Relaxed structures from a DFT study of an O vacancy holding one H in amorphous In-Ga-Zn oxide (In:Ga:Zn = 1:2:1)

They can include metastable forms and reference structures, such as a clean host or a free molecule. Learned potentials proposed many of the starting structures, and made any amorphous part.

A periodic cell (Ga36HIn18O98Zn18, charge +1), relaxed in r2SCAN:
171
Lattice="12.8074 0 0 0 12.8074 0 0 0 12.8074" pbc="T T T"
O 2.599 11.67 0.022
Ga 12.546 8.356 0.141
O 10.117 0.18 0.192
O 4.138 8.506 0.238
O 8.505 2.631 0.322
Ga 1.586 5.531 0.346
Zn 5.944 9.493 0.416
O 11.467 9.875 0.481
Ga 8.38 12.306 0.6
O 2.635 1.829 0.734
O 6.977 6.637 0.744
O 5.571 11.412 0.658
O 0.362 12.591 0.731
In 4.733 6.422 0.841
O 8.555 10.452 0.774
Ga 11.247 5.479 0.875
O 11.357 7.317 1.231
O 5.603 1.678 1.261
Zn 11.773 1.129 1.365
O 1.111 9.177 1.381
O 0.144 5.068 1.511
Ga 1.979 0.358 1.609
In 4.1 3.112 1.591
O 2.721 6.311 1.652
O 9.725 4.993 1.821
Ga 9.22 3.203 1.905
O 5.283 4.769 2.049
Zn 8.235 6.238 2.044
In 12.515 10.755 2.007
O 6.545 9.033 2.206
O 7.872 0.094 2.277
Ga 8.265 9.537 2.378
In 5.574 12.548 2.41
O 10.742 2.369 2.517
In 2.391 8.039 2.718
O 3.421 12.601 2.66
O 11.319 12.361 2.773
O 0.755 1.209 2.895
O 9.073 7.891 2.926
Ga 10.937 7.802 2.95
O 7.957 2.919 3.2
Zn 0.436 5.591 3.364
O 3.337 9.748 3.392
Zn 9.535 12.46 3.366
O 3.254 2.834 3.494
O 11.552 9.428 3.484
O 4.58 7.158 3.571
O 0.966 11.449 3.631
Ga 5.588 5.526 3.671
O 8.973 10.574 3.764
Ga 7.41 1.276 3.91
Ga 1.476 2.574 3.901
O 7.435 5.75 3.871
In 5.286 9.128 3.892
Ga 2.764 11.411 3.948
O 6.091 11.136 4.047
Ga 11.373 2.961 4.14
O 0.188 3.842 4.123
O 11.676 6.595 4.136
Ga 12.54 12.76 4.147
O 1.653 6.823 4.4
Zn 8.316 4.146 4.635
Zn 8.173 7.265 4.839
O 8.876 0.608 4.918
O 10.205 4.128 5.022
Ga 10.725 10.044 5.018
O 11.832 1.419 5.074
O 4.705 4.863 5.122
Zn 3.412 6.303 5.084
In 3.994 1.757 5.196
O 6.972 8.699 5.211
Ga 7.748 10.456 5.184
H 6.51 2.684 5.439
O 3.631 12.367 5.357
O 1.86 1.891 5.561
Ga 10.858 5.74 5.596
O 11.624 11.586 5.569
O 7.136 3.242 5.936
O 1.498 9.39 5.947
Zn 5.212 11.429 5.864
O 9.592 6.972 6.094
In 0.447 7.533 6.125
O 4.582 9.526 6.091
O 9.273 9.844 6.172
O 11.678 8.966 6.384
In 10.452 0.644 6.496
O 6.971 11.406 6.542
O 1.18 12.052 6.639
O 12.295 5.7 6.718
Ga 0.139 10.518 6.739
O 3.882 7.119 6.831
Ga 0.926 1.062 6.919
O 4.597 2.615 6.966
In 5.606 4.489 7.013
O 6.829 6.195 6.965
Ga 2.98 8.867 6.978
In 5.977 8.114 7.083
Ga 9.791 8.447 7.279
Zn 2.991 12.025 7.251
O 9.575 2.301 7.614
Zn 7.618 2.394 7.65
O 12.155 1.163 7.785
O 1.822 4.709 7.992
O 1.66 7.601 7.969
Ga 7.798 11.987 8.01
O 9.594 12.229 7.983
O 2.315 1.347 8.112
Zn 3.046 3.199 8.112
Ga 2.99 6.199 8.297
O 7.995 8.098 8.26
O 3.041 10.232 8.256
O 4.685 12.256 8.291
Ga 0.055 4.955 8.351
Ga 7.965 6.083 8.454
O 7.235 4.08 8.567
O 4.397 4.947 8.639
Zn 10.099 3.768 8.746
O 9.763 5.667 8.67
O 0.103 10.234 8.656
O 7.371 0.846 8.814
O 5.223 8.77 8.899
O 10.374 8.723 9
Ga 4.964 10.601 9.103
Zn 9.379 1.055 9.175
O 11.998 3.579 9.437
O 7.014 11.017 9.431
Ga 1.743 10.47 9.546
In 3.587 0.77 9.623
Zn 12.419 1.488 9.617
O 12.457 6.224 9.566
Ga 11.556 9.902 9.944
In 8.155 9.309 10.029
O 3.07 6.643 10.141
O 3.408 2.848 10.178
O 2.163 12.108 10.194
In 10.579 6.877 10.29
In 1.107 7.439 10.311
O 9.118 3.016 10.434
Ga 7.559 3.988 10.405
O 7.67 5.857 10.379
Zn 6.606 12.782 10.418
O 10.651 0.875 10.557
In 4.418 4.648 10.761
In 4.432 8.226 10.848
O 9.884 10.621 10.804
O 2.048 9.239 10.875
O 4.521 10.45 10.888
O 12.41 11.393 11.041
O 0.751 1.334 11.132
O 12.007 8.453 11.062
O 4.892 0.455 11.192
Ga 12.009 4.041 11.302
O 6.212 3.341 11.463
O 9.077 7.895 11.478
O 6.606 8.735 11.464
Ga 10.797 12.09 11.521
O 5.294 6.349 11.588
O 0.936 4.444 11.688
Ga 1.068 12.383 11.721
In 2.088 2.757 11.801
Ga 7.253 6.993 11.792
Ga 9.839 2.039 11.914
O 10.939 5.44 11.858
O 7.57 0.442 12.027
Ga 4.337 11.792 12.154
O 1.008 7.11 12.393
Zn 9.815 9.374 12.505
O 11.385 2.793 12.553
Ga 6.745 2.028 12.698
O 3.355 4.421 12.719
Zn 2.491 9.619 12.798

A periodic cell (Ga36HIn18O98Zn18, charge +1), relaxed in HSE06:
171
Lattice="12.8074 0 0 0 12.8074 0 0 0 12.8074" pbc="T T T"
O 2.594 11.668 0.005
Ga 12.548 8.358 0.143
O 10.124 0.178 0.174
O 4.14 8.482 0.212
O 8.521 2.617 0.316
Ga 1.58 5.543 0.353
Zn 5.918 9.485 0.422
O 11.485 9.877 0.489
Ga 8.394 12.309 0.598
O 6.962 6.614 0.731
O 5.546 11.406 0.663
O 0.373 12.586 0.741
O 2.63 1.845 0.754
In 4.721 6.391 0.812
O 8.566 10.456 0.776
Ga 11.245 5.495 0.866
O 11.347 7.328 1.226
O 5.603 1.686 1.257
Zn 11.76 1.091 1.38
O 1.117 9.166 1.393
O 0.137 5.095 1.512
Ga 1.978 0.365 1.613
In 4.106 3.106 1.609
O 2.726 6.331 1.639
O 9.716 4.994 1.787
Ga 9.236 3.203 1.892
Zn 8.221 6.235 2.041
In 12.523 10.745 2.016
O 5.253 4.78 2.067
O 6.545 9.025 2.204
O 7.876 0.088 2.269
Ga 8.256 9.546 2.374
In 5.572 12.549 2.403
O 10.762 2.383 2.501
O 3.42 12.58 2.642
In 2.392 8.035 2.728
O 11.319 12.345 2.78
O 0.765 1.193 2.912
Ga 10.927 7.807 2.941
O 9.066 7.895 2.916
O 7.978 2.914 3.187
Zn 0.424 5.587 3.377
O 3.338 9.733 3.401
Zn 9.528 12.443 3.379
O 3.262 2.802 3.507
O 11.535 9.428 3.482
O 4.575 7.168 3.598
O 0.968 11.44 3.635
Ga 5.58 5.541 3.68
O 8.955 10.568 3.765
Ga 7.416 1.276 3.896
Ga 1.481 2.556 3.915
O 7.428 5.752 3.873
In 5.289 9.126 3.886
Ga 2.768 11.403 3.933
O 6.085 11.122 4.028
Ga 11.379 2.958 4.132
O 0.199 3.826 4.114
O 11.656 6.591 4.117
Ga 12.54 12.75 4.148
O 1.647 6.835 4.404
Zn 8.315 4.138 4.626
Zn 8.183 7.279 4.817
O 8.886 0.629 4.911
O 10.215 4.135 5.003
Ga 10.75 10.033 5.035
O 11.819 1.411 5.059
O 4.711 4.882 5.137
Zn 3.413 6.319 5.101
In 3.982 1.744 5.213
O 6.964 8.694 5.22
Ga 7.755 10.437 5.19
O 3.632 12.359 5.348
H 6.495 2.704 5.448
O 1.859 1.872 5.571
Ga 10.86 5.746 5.586
O 11.644 11.577 5.576
Zn 5.226 11.419 5.833
O 7.126 3.255 5.935
O 1.503 9.394 5.962
O 9.586 6.964 6.093
In 0.457 7.541 6.138
O 4.583 9.524 6.103
O 9.285 9.821 6.16
O 11.692 8.958 6.381
In 10.455 0.668 6.492
O 6.985 11.416 6.523
O 12.291 5.716 6.713
Ga 0.146 10.518 6.747
O 1.188 12.051 6.681
Ga 0.94 1.056 6.946
O 3.882 7.123 6.853
O 4.594 2.627 6.95
In 5.597 4.497 7.025
O 6.801 6.205 7.013
Ga 2.979 8.862 6.989
In 5.969 8.117 7.085
Zn 3.005 11.978 7.239
Ga 9.783 8.434 7.284
O 9.579 2.316 7.611
Zn 7.623 2.406 7.647
O 12.157 1.176 7.781
O 1.822 4.727 7.994
O 1.654 7.598 7.957
Ga 7.794 11.99 8.002
O 9.585 12.246 7.951
O 2.301 1.389 8.143
Zn 3.053 3.216 8.134
Ga 0.061 4.982 8.345
Ga 2.99 6.206 8.311
O 8.003 8.104 8.268
O 3.039 10.21 8.275
O 4.668 12.244 8.299
Ga 7.959 6.093 8.473
O 7.225 4.08 8.572
O 4.382 4.929 8.659
O 9.753 5.679 8.688
O 0.093 10.24 8.657
O 7.374 0.843 8.805
Zn 10.104 3.778 8.756
O 5.246 8.777 8.901
O 10.387 8.716 8.991
Ga 4.954 10.596 9.111
Zn 9.382 1.055 9.153
O 12.009 3.605 9.432
O 7.024 11.015 9.424
Ga 1.729 10.474 9.547
In 3.567 0.76 9.621
Zn 12.425 1.507 9.62
O 12.468 6.241 9.569
Ga 11.555 9.897 9.943
In 8.143 9.306 10.029
O 3.071 6.694 10.129
O 3.415 2.832 10.213
O 2.153 12.109 10.187
In 10.586 6.892 10.285
In 1.109 7.45 10.319
O 9.118 3.022 10.427
Ga 7.563 3.987 10.402
O 7.662 5.852 10.385
Zn 6.608 12.788 10.411
O 10.644 0.882 10.545
In 4.441 4.608 10.775
In 4.46 8.21 10.841
O 9.887 10.623 10.791
O 1.985 9.261 10.886
O 4.509 10.425 10.89
O 12.405 11.403 11.039
O 0.768 1.334 11.136
O 11.991 8.456 11.068
O 4.881 0.424 11.166
Ga 12.025 4.069 11.292
O 6.228 3.329 11.462
O 9.074 7.905 11.462
O 6.607 8.722 11.461
Ga 10.795 12.099 11.498
O 5.287 6.325 11.574
O 0.952 4.441 11.707
Ga 1.068 12.38 11.723
In 2.089 2.755 11.819
O 10.958 5.463 11.849
Ga 7.258 6.99 11.793
Ga 9.855 2.057 11.898
O 7.556 0.43 12.037
Ga 4.329 11.78 12.146
O 0.999 7.112 12.389
O 11.391 2.815 12.518
Zn 9.83 9.388 12.493
Ga 6.759 2.024 12.705
O 3.373 4.417 12.729
Zn 2.49 9.606 12.79
